Relaxed surfaces of Ni3Pt5 (P-3m1)

Miller indices refer to the conventional cell with roughly a = 5.4 Å, c = 13.2 Å. A slab's termination, or an adsorbate's site, needn't be the most stable one. Unless it was free, the lattice is the bulk crystal's, which may come from another functional.

A (0001) slab with Cl added as an adsorbate (ClNi27Pt45, net moment 35.8 μB), relaxed in r2SCAN with the first 36 atoms held:
73
Lattice="0 9.3874 0 -8.1297 4.6937 0 0 0 24.9247" pbc="T T F"
Pt -2.71 1.565 5.911
Pt 0 1.565 5.882
Pt -6.775 3.911 5.882
Pt -4.065 3.911 5.882
Pt -1.355 3.911 5.882
Pt -5.42 6.258 5.911
Pt -2.71 6.258 5.882
Pt 0 6.258 5.911
Pt -6.775 8.605 5.882
Pt -4.065 8.605 5.882
Pt -1.355 8.605 5.882
Pt -5.42 10.952 5.882
Ni -1.315 0.759 7.945
Ni -5.42 3.129 7.927
Ni 0 3.129 7.927
Ni -2.71 3.175 7.945
Ni -6.815 5.453 7.945
Ni -4.025 5.453 7.945
Ni -1.395 5.453 7.945
Ni -2.71 7.823 7.927
Ni -5.42 7.869 7.945
Ni 0 7.869 7.945
Ni -6.735 10.147 7.945
Ni -4.105 10.147 7.945
Ni 0 0 10.002
Pt -4.065 2.347 10.002
Pt -1.355 2.347 10.002
Pt -5.42 4.694 10.002
Ni -2.71 4.694 10.002
Pt 0 4.694 10.002
Pt -6.775 7.041 10.002
Pt -4.065 7.041 10.002
Pt -1.355 7.041 10.002
Ni -5.42 9.387 10.002
Pt -2.71 9.387 10.002
Pt -6.775 11.734 10.002
Ni -0.019 1.511 12.093
Ni -2.693 1.557 12.102
Ni -1.399 3.933 12.078
Ni -4.027 3.95 12.096
Ni -5.4 6.247 12.11
Ni -2.727 6.205 12.086
Ni -0.008 6.257 12.093
Ni -6.735 8.628 12.079
Ni -4.102 8.625 12.079
Ni -1.322 8.646 12.096
Ni -5.413 10.903 12.076
Ni -6.815 13.32 12.085
Pt -2.707 3.124 14.128
Pt -0.001 3.134 14.094
Pt -6.776 5.475 14.136
Pt -1.364 5.474 14.123
Pt -5.421 7.828 14.125
Pt -2.715 7.816 14.099
Pt -0.004 7.821 14.135
Pt -6.775 10.179 14.119
Pt -4.059 10.168 14.123
Pt -5.419 12.512 14.107
Pt -4.081 5.466 14.218
Pt -1.341 10.16 14.217
Pt -4.057 2.375 16.537
Pt -0.012 4.732 16.539
Pt -6.778 7.122 16.501
Pt -1.368 7.069 16.537
Pt -5.411 9.425 16.55
Pt -6.776 11.722 16.494
Pt -0.04 0.061 16.611
Pt -1.369 2.41 16.559
Pt -2.695 4.729 16.57
Pt -5.383 4.756 16.604
Pt -4.053 7.104 16.56
Pt -2.728 9.423 16.562
Cl -6.774 4.538 18.551

A (0001) slab with Cl added as an adsorbate (ClNi27Pt45, net moment 36.1 μB), relaxed in r2SCAN with the first 36 atoms held:
73
Lattice="0 9.3874 0 -8.1297 4.6937 0 0 0 24.9247" pbc="T T F"
Pt -2.71 1.565 5.911
Pt 0 1.565 5.882
Pt -6.775 3.911 5.882
Pt -4.065 3.911 5.882
Pt -1.355 3.911 5.882
Pt -5.42 6.258 5.911
Pt -2.71 6.258 5.882
Pt 0 6.258 5.911
Pt -6.775 8.605 5.882
Pt -4.065 8.605 5.882
Pt -1.355 8.605 5.882
Pt -5.42 10.952 5.882
Ni -1.315 0.759 7.945
Ni -5.42 3.129 7.927
Ni 0 3.129 7.927
Ni -2.71 3.175 7.945
Ni -6.815 5.453 7.945
Ni -4.025 5.453 7.945
Ni -1.395 5.453 7.945
Ni -2.71 7.823 7.927
Ni -5.42 7.869 7.945
Ni 0 7.869 7.945
Ni -6.735 10.147 7.945
Ni -4.105 10.147 7.945
Ni 0 0 10.002
Pt -4.065 2.347 10.002
Pt -1.355 2.347 10.002
Pt -5.42 4.694 10.002
Ni -2.71 4.694 10.002
Pt 0 4.694 10.002
Pt -6.775 7.041 10.002
Pt -4.065 7.041 10.002
Pt -1.355 7.041 10.002
Ni -5.42 9.387 10.002
Pt -2.71 9.387 10.002
Pt -6.775 11.734 10.002
Ni 0 1.51 12.1
Ni -2.704 1.561 12.096
Ni -6.822 3.939 12.1
Ni -4.025 3.932 12.081
Ni -1.392 3.936 12.081
Ni -2.712 6.214 12.081
Ni -5.426 6.255 12.096
Ni 0 6.265 12.096
Ni -6.737 8.63 12.081
Ni -4.105 8.625 12.081
Ni -1.307 8.633 12.1
Ni -5.417 10.907 12.081
Pt -5.418 3.128 14.105
Pt -2.707 3.127 14.128
Pt 0 3.132 14.105
Pt -4.068 5.474 14.128
Pt -1.355 5.479 14.128
Pt -5.423 7.821 14.128
Pt -2.712 7.821 14.105
Pt -6.775 10.173 14.128
Pt -4.062 10.168 14.128
Pt -1.354 0.782 14.18
Pt -6.776 5.475 14.18
Pt 0 7.824 14.18
Pt -4.066 2.347 16.543
Pt -1.365 2.366 16.537
Pt -5.398 4.693 16.537
Pt -2.71 4.694 16.547
Pt 0 4.692 16.543
Pt -4.064 7.041 16.543
Pt -1.366 7.022 16.537
Pt -6.765 7.059 16.537
Pt -5.42 9.387 16.547
Pt -2.731 9.387 16.537
Pt -6.763 11.716 16.537
Pt 0 0 16.64
Cl 0 0 18.896

A (0001) slab with Cl added as an adsorbate (ClNi27Pt45, net moment 35.6 μB), relaxed in r2SCAN with the first 36 atoms held:
73
Lattice="0 9.3874 0 -8.1297 4.6937 0 0 0 24.9247" pbc="T T F"
Pt -2.71 1.565 5.911
Pt 0 1.565 5.882
Pt -6.775 3.911 5.882
Pt -4.065 3.911 5.882
Pt -1.355 3.911 5.882
Pt -5.42 6.258 5.911
Pt -2.71 6.258 5.882
Pt 0 6.258 5.911
Pt -6.775 8.605 5.882
Pt -4.065 8.605 5.882
Pt -1.355 8.605 5.882
Pt -5.42 10.952 5.882
Ni -1.315 0.759 7.945
Ni -5.42 3.129 7.927
Ni 0 3.129 7.927
Ni -2.71 3.175 7.945
Ni -6.815 5.453 7.945
Ni -4.025 5.453 7.945
Ni -1.395 5.453 7.945
Ni -2.71 7.823 7.927
Ni -5.42 7.869 7.945
Ni 0 7.869 7.945
Ni -6.735 10.147 7.945
Ni -4.105 10.147 7.945
Ni 0 0 10.002
Pt -4.065 2.347 10.002
Pt -1.355 2.347 10.002
Pt -5.42 4.694 10.002
Ni -2.71 4.694 10.002
Pt 0 4.694 10.002
Pt -6.775 7.041 10.002
Pt -4.065 7.041 10.002
Pt -1.355 7.041 10.002
Ni -5.42 9.387 10.002
Pt -2.71 9.387 10.002
Pt -6.775 11.734 10.002
Ni -2.71 1.565 12.099
Ni -6.801 3.927 12.087
Ni -4.041 3.929 12.09
Ni -1.379 3.929 12.09
Ni -8.127 6.229 12.09
Ni -2.71 6.228 12.087
Ni -5.42 6.258 12.095
Ni 0 6.258 12.095
Ni -6.749 8.62 12.087
Ni -4.092 8.617 12.09
Ni -1.328 8.617 12.09
Ni -5.423 10.922 12.09
Pt -1.354 0.782 14.133
Pt -2.71 3.131 14.133
Pt -6.77 5.471 14.125
Pt -4.062 5.482 14.125
Pt -1.357 5.482 14.125
Pt -5.427 7.822 14.125
Pt -6.779 10.164 14.125
Pt -4.066 10.169 14.133
Pt -8.123 12.515 14.125
Pt -5.404 3.12 14.168
Pt -0.016 3.12 14.168
Pt -2.71 7.841 14.168
Pt -8.103 4.678 16.535
Pt -2.71 4.724 16.535
Pt -5.446 9.372 16.535
Pt -4.121 2.38 16.559
Pt -1.298 2.38 16.559
Pt -5.426 4.715 16.557
Pt -6.753 7.036 16.557
Pt -4.08 7.024 16.557
Pt -1.34 7.024 16.557
Pt -2.71 9.322 16.559
Pt -8.123 9.409 16.557
Pt -6.797 11.729 16.557
Cl -2.71 1.565 18.43
